Relaxed structures: R-3m LiCoO2(0001) on Aea2 Si2CN4(100)

10 cells of LiCoO2(0001) on 2 of Si2CN4(100), with [1-540] along [011]; the film is strained by −0.4% and −0.6% in the plane and +0.3% along its normal. The learned potential PET-MAD placed the film on the substrate, for up to three pairs of terminations. DFT then relaxed up to 6 Å on each side of the interface, with the rest of the substrate held and the rest of the film rigid, and the same atoms of each slab alone.

The interface (14 C, 40 Co, 40 Li, 56 N, 80 O and 28 Si atoms), relaxed in r2SCAN+rVV10:
258
Lattice="-2.4176 6.9684 0 -9.6703 0 0 0 0 50.4" pbc="T T F"
N -10.403 2.68 6.541
N -5.568 2.68 6.541
N -7.784 0.836 6.966
N -2.949 0.836 6.966
Si -7.058 2.332 7.035
Si -2.223 2.332 7.035
N -9.822 5.425 7.028
N -4.987 5.425 7.028
C -9.958 6.603 6.997
C -5.122 6.603 6.997
Si -9.692 3.79 7.557
Si -4.857 3.79 7.557
N -8.007 3.497 7.833
N -3.172 3.497 7.833
N -10.408 3.741 9.173
N -5.573 3.741 9.173
Si -7.252 4.102 9.291
Si -2.417 4.102 9.291
N -7.523 5.763 9.475
N -2.688 5.763 9.475
C -7.47 6.93 9.774
C -2.635 6.93 9.774
N -9.898 1.131 10.06
N -5.063 1.131 10.06
Si -9.666 2.788 10.4
Si -4.831 2.788 10.4
N -7.998 3.189 10.559
N -3.163 3.189 10.559
N -10.407 3.167 11.911
N -5.572 3.167 11.911
Si -7.247 2.816 12.065
Si -2.412 2.816 12.065
N -7.527 1.196 12.45
N -2.692 1.196 12.45
C -7.495 0 12.591
C -2.66 0 12.591
N -9.944 5.772 12.732
N -5.109 5.772 12.732
Si -9.665 4.153 13.116
Si -4.83 4.153 13.116
N -7.989 3.801 13.271
N -3.154 3.801 13.271
N -10.407 3.801 14.634
N -5.572 3.801 14.634
Si -7.247 4.153 14.788
Si -2.412 4.153 14.788
N -7.527 5.772 15.173
N -2.692 5.772 15.173
C -5.077 0 15.314
C -0.242 0 15.314
N -9.944 1.196 15.455
N -5.109 1.196 15.455
Si -9.665 2.816 15.84
Si -4.83 2.816 15.84
N -7.989 3.167 15.994
N -3.154 3.167 15.994
N -10.407 3.167 17.357
N -5.572 3.167 17.357
Si -7.247 2.816 17.512
Si -2.412 2.816 17.512
N -7.527 1.196 17.896
N -2.692 1.196 17.896
C -7.495 0 18.037
C -2.66 0 18.037
N -9.944 5.772 18.179
N -5.109 5.772 18.179
Si -9.665 4.153 18.563
Si -4.83 4.153 18.563
N -7.989 3.801 18.718
N -3.154 3.801 18.718
N -10.413 3.784 20.077
N -5.58 3.782 20.071
Si -7.25 4.182 20.229
Si -2.41 4.205 20.221
N -7.501 5.836 20.577
N -2.623 5.872 20.554
C -5.056 0.038 20.872
C -0.245 0.059 20.896
N -5.084 1.206 21.185
N -10.008 1.212 21.26
Si -4.828 2.882 21.346
Si -9.681 2.883 21.363
N -7.994 3.204 21.443
N -3.147 3.248 21.446
N -10.423 3.54 22.822
N -5.587 3.48 22.796
Si -7.268 3.183 23.036
Si -2.456 3.26 23.047
N -5.23 6.273 23.254
C -2.703 0.486 23.471
N -7.471 1.602 23.684
N -2.641 1.673 23.745
Si -9.514 4.682 23.705
Si -4.776 4.702 23.739
C -7.57 0.415 23.768
N -10.206 6.182 23.846
N -7.955 4.374 23.983
N -3.178 4.406 24.008
Li -0.263 0.57 25.858
Li -2.835 1.849 25.852
Li -5.316 3.175 25.928
Li -2.754 4.71 25.868
Li -7.655 4.774 25.861
O -6.845 0.52 26.949
O -1.979 0.527 26.866
O -9.266 1.907 26.917
O -4.414 1.914 26.89
O -6.84 3.331 26.91
O -2.027 3.291 26.879
O -9.259 4.701 26.894
O -4.442 4.675 26.9
O -11.7 6.1 26.88
O -6.839 6.075 26.937
Co -8.44 0.52 27.897
Co -3.62 0.503 27.891
Co -6.048 1.894 27.903
Co -1.192 1.917 27.912
Co -8.466 3.303 27.885
Co -3.622 3.295 27.929
Co -10.861 4.701 27.884
Co -6.039 4.707 27.929
Co -8.466 6.101 27.89
Co -3.629 6.098 27.902
O -5.222 0.519 28.923
O -0.41 0.512 28.932
O -7.647 1.904 28.927
O -2.817 1.906 28.935
O -10.065 3.316 28.921
O -7.648 4.689 28.936
O -2.813 4.707 28.922
O -10.074 6.08 28.927
O -5.232 6.106 28.934
O -5.226 3.303 28.952
Li -6.848 0.515 30.223
Li -2.01 0.521 30.227
Li -9.258 1.911 30.223
Li -4.429 1.913 30.223
Li -6.844 3.305 30.218
Li -2.007 3.308 30.225
Li -9.257 4.702 30.216
Li -4.427 4.694 30.23
Li -11.677 6.092 30.218
Li -6.851 6.092 30.225
O -8.456 0.517 31.522
O -3.621 0.517 31.522
O -6.039 1.91 31.522
O -1.204 1.91 31.522
O -8.456 3.304 31.522
O -3.621 3.304 31.522
O -10.874 4.698 31.522
O -6.039 4.698 31.522
O -8.456 6.091 31.522
O -3.621 6.091 31.522
Co -5.233 0.516 32.548
Co -0.397 0.516 32.548
Co -7.65 1.91 32.548
Co -2.815 1.91 32.548
Co -10.068 3.303 32.548
Co -5.233 3.303 32.548
Co -7.65 4.697 32.548
Co -2.815 4.697 32.548
Co -10.068 6.091 32.548
Co -5.233 6.091 32.548
O -6.844 0.516 33.575
O -2.009 0.516 33.575
O -9.262 1.91 33.575
O -4.427 1.91 33.575
O -6.844 3.303 33.575
O -2.009 3.303 33.575
O -9.262 4.697 33.575
O -4.427 4.697 33.575
O -11.68 6.091 33.575
O -6.844 6.091 33.575
Li -8.456 0.516 34.866
Li -3.621 0.516 34.866
Li -6.038 1.91 34.866
Li -1.203 1.91 34.866
Li -8.456 3.304 34.866
Li -3.621 3.304 34.866
Li -10.873 4.697 34.866
Li -6.038 4.697 34.866
Li -8.456 6.091 34.866
Li -3.621 6.091 34.866
O -5.233 0.517 36.157
O -0.398 0.517 36.157
O -7.651 1.91 36.157
O -2.815 1.91 36.157
O -10.068 3.304 36.157
O -5.233 3.304 36.157
O -7.651 4.698 36.157
O -2.815 4.698 36.157
O -10.068 6.091 36.157
O -5.233 6.091 36.157
Co -6.844 0.516 37.183
Co -2.009 0.516 37.183
Co -9.262 1.91 37.183
Co -4.427 1.91 37.183
Co -6.844 3.303 37.183
Co -2.009 3.303 37.183
Co -9.262 4.697 37.183
Co -4.427 4.697 37.183
Co -11.679 6.091 37.183
Co -6.844 6.091 37.183
O -8.456 0.516 38.21
O -3.621 0.516 38.21
O -6.039 1.91 38.21
O -1.204 1.91 38.21
O -8.456 3.303 38.21
O -3.621 3.303 38.21
O -10.874 4.697 38.21
O -6.039 4.697 38.21
O -8.456 6.091 38.21
O -3.621 6.091 38.21
Li -5.229 0.518 39.516
Li -0.395 0.513 39.523
Li -7.647 1.912 39.516
Li -2.812 1.907 39.523
Li -10.065 3.305 39.516
Li -5.23 3.301 39.523
Li -7.647 4.695 39.523
Li -2.812 4.699 39.516
Li -10.065 6.088 39.523
Li -5.229 6.093 39.516
O -6.855 0.502 40.829
O -2.002 0.53 40.814
O -9.272 1.896 40.829
O -4.42 1.924 40.814
O -6.837 3.318 40.814
O -2.02 3.289 40.829
O -9.255 4.711 40.814
O -4.437 4.683 40.829
O -11.672 6.105 40.814
O -6.855 6.077 40.829
Co -3.626 0.508 41.819
Co -6.044 1.902 41.819
Co -8.461 3.295 41.819
Co -10.879 4.689 41.819
Co -3.626 6.083 41.819
Co -8.453 0.524 41.865
Co -1.2 1.917 41.865
Co -3.618 3.311 41.865
Co -6.036 4.705 41.865
Co -8.453 6.098 41.865
O -5.227 0.526 42.829
O -7.645 1.92 42.829
O -10.062 3.313 42.829
O -2.81 4.707 42.829
O -5.227 6.101 42.829
O -0.408 0.499 42.888
O -2.826 1.892 42.888
O -5.244 3.286 42.888
O -7.661 4.68 42.888
O -10.079 6.073 42.888
Li -2.033 0.475 43.773
Li -4.45 1.869 43.773
Li -6.868 3.263 43.773
Li -9.286 4.657 43.773
Li -11.703 6.05 43.773

The strained slab of R-3m LiCoO2(0001) alone (40 Co, 40 Li and 80 O atoms), relaxed in r2SCAN+rVV10:
160
Lattice="-2.4176 6.9684 0 -9.6703 0 0 0 0 32" pbc="T T F"
Li -0.42 0.668 7.096
Li -2.838 2.062 7.096
Li -5.255 3.455 7.096
Li -7.673 4.849 7.096
Li -10.09 6.242 7.096
O -6.884 0.638 8.04
O -2.031 0.668 7.992
O -9.301 2.031 8.04
O -4.448 2.062 7.992
O -2.049 3.425 8.04
O -6.866 3.455 7.992
O -9.284 4.849 7.992
O -4.466 4.819 8.04
O -11.701 6.243 7.992
O -6.884 6.212 8.04
Co -3.658 0.64 9.017
Co -6.076 2.034 9.017
Co -8.493 3.428 9.017
Co -10.911 4.822 9.017
Co -3.658 6.215 9.017
Co -8.483 0.659 9.053
Co -1.23 2.053 9.053
Co -3.647 3.446 9.053
Co -6.065 4.84 9.053
Co -8.483 6.234 9.053
O -0.435 0.638 10.068
O -5.257 0.662 10.051
O -2.853 2.032 10.068
O -7.674 2.055 10.051
O -10.092 3.449 10.051
O -5.271 3.426 10.068
O -7.688 4.819 10.068
O -2.839 4.843 10.051
O -10.106 6.213 10.068
O -5.257 6.237 10.051
Li -6.879 0.645 11.365
Li -2.04 0.651 11.354
Li -9.297 2.039 11.365
Li -4.458 2.045 11.354
Li -6.875 3.439 11.354
Li -2.044 3.433 11.365
Li -9.293 4.833 11.354
Li -4.462 4.826 11.365
Li -11.711 6.226 11.354
Li -6.879 6.22 11.365
O -8.49 0.648 12.656
O -3.655 0.648 12.656
O -6.072 2.041 12.656
O -1.237 2.041 12.656
O -8.49 3.435 12.656
O -3.655 3.435 12.656
O -10.908 4.829 12.656
O -6.072 4.829 12.656
O -8.49 6.222 12.656
O -3.655 6.222 12.656
Co -5.266 0.647 13.683
Co -0.431 0.647 13.683
Co -7.684 2.041 13.683
Co -2.849 2.041 13.683
Co -10.101 3.434 13.683
Co -5.266 3.434 13.683
Co -7.684 4.828 13.683
Co -2.849 4.828 13.683
Co -10.101 6.222 13.683
Co -5.266 6.222 13.683
O -6.878 0.647 14.71
O -2.043 0.647 14.71
O -9.296 2.04 14.71
O -4.46 2.04 14.71
O -6.878 3.434 14.71
O -2.043 3.434 14.71
O -9.296 4.828 14.71
O -4.46 4.828 14.71
O -11.713 6.221 14.71
O -6.878 6.221 14.71
Li -8.489 0.647 16.001
Li -3.654 0.647 16.001
Li -6.072 2.041 16.001
Li -1.237 2.041 16.001
Li -8.489 3.434 16.001
Li -3.654 3.434 16.001
Li -10.907 4.828 16.001
Li -6.072 4.828 16.001
Li -8.489 6.222 16.001
Li -3.654 6.222 16.001
O -5.266 0.648 17.291
O -0.431 0.648 17.291
O -7.684 2.041 17.291
O -2.849 2.041 17.291
O -10.102 3.435 17.291
O -5.266 3.435 17.291
O -7.684 4.829 17.291
O -2.849 4.829 17.291
O -10.102 6.222 17.291
O -5.266 6.222 17.291
Co -6.878 0.647 18.318
Co -2.043 0.647 18.318
Co -9.296 2.041 18.318
Co -4.46 2.041 18.318
Co -6.878 3.434 18.318
Co -2.043 3.434 18.318
Co -9.296 4.828 18.318
Co -4.46 4.828 18.318
Co -11.713 6.222 18.318
Co -6.878 6.222 18.318
O -8.49 0.647 19.345
O -3.655 0.647 19.345
O -6.072 2.04 19.345
O -1.237 2.04 19.345
O -8.49 3.434 19.345
O -3.655 3.434 19.345
O -10.907 4.828 19.345
O -6.072 4.828 19.345
O -8.49 6.221 19.345
O -3.655 6.221 19.345
Li -5.263 0.649 20.65
Li -0.428 0.644 20.657
Li -7.681 2.043 20.65
Li -2.846 2.038 20.657
Li -10.098 3.436 20.65
Li -5.263 3.432 20.657
Li -7.681 4.825 20.657
Li -2.845 4.83 20.65
Li -10.099 6.219 20.657
Li -5.263 6.224 20.65
O -2.035 0.661 21.948
O -4.453 2.055 21.948
O -6.871 3.448 21.948
O -9.288 4.842 21.948
O -11.706 6.236 21.948
O -6.888 0.633 21.964
O -9.306 2.027 21.964
O -2.053 3.42 21.964
O -4.471 4.814 21.964
O -6.888 6.208 21.964
Co -3.66 0.639 22.954
Co -8.487 0.654 23
Co -6.077 2.032 22.954
Co -1.234 2.048 23
Co -8.495 3.426 22.954
Co -3.652 3.442 23
Co -10.912 4.82 22.954
Co -6.069 4.835 23
Co -8.487 6.229 23
Co -3.66 6.213 22.954
O -0.442 0.629 24.022
O -5.261 0.657 23.963
O -2.86 2.023 24.022
O -7.678 2.05 23.963
O -10.096 3.444 23.963
O -5.277 3.417 24.022
O -7.695 4.811 24.022
O -2.843 4.838 23.963
O -10.112 6.204 24.022
O -5.261 6.231 23.963
Li -2.067 0.606 24.907
Li -4.484 2 24.907
Li -6.902 3.394 24.907
Li -9.319 4.787 24.907
Li -11.737 6.181 24.907
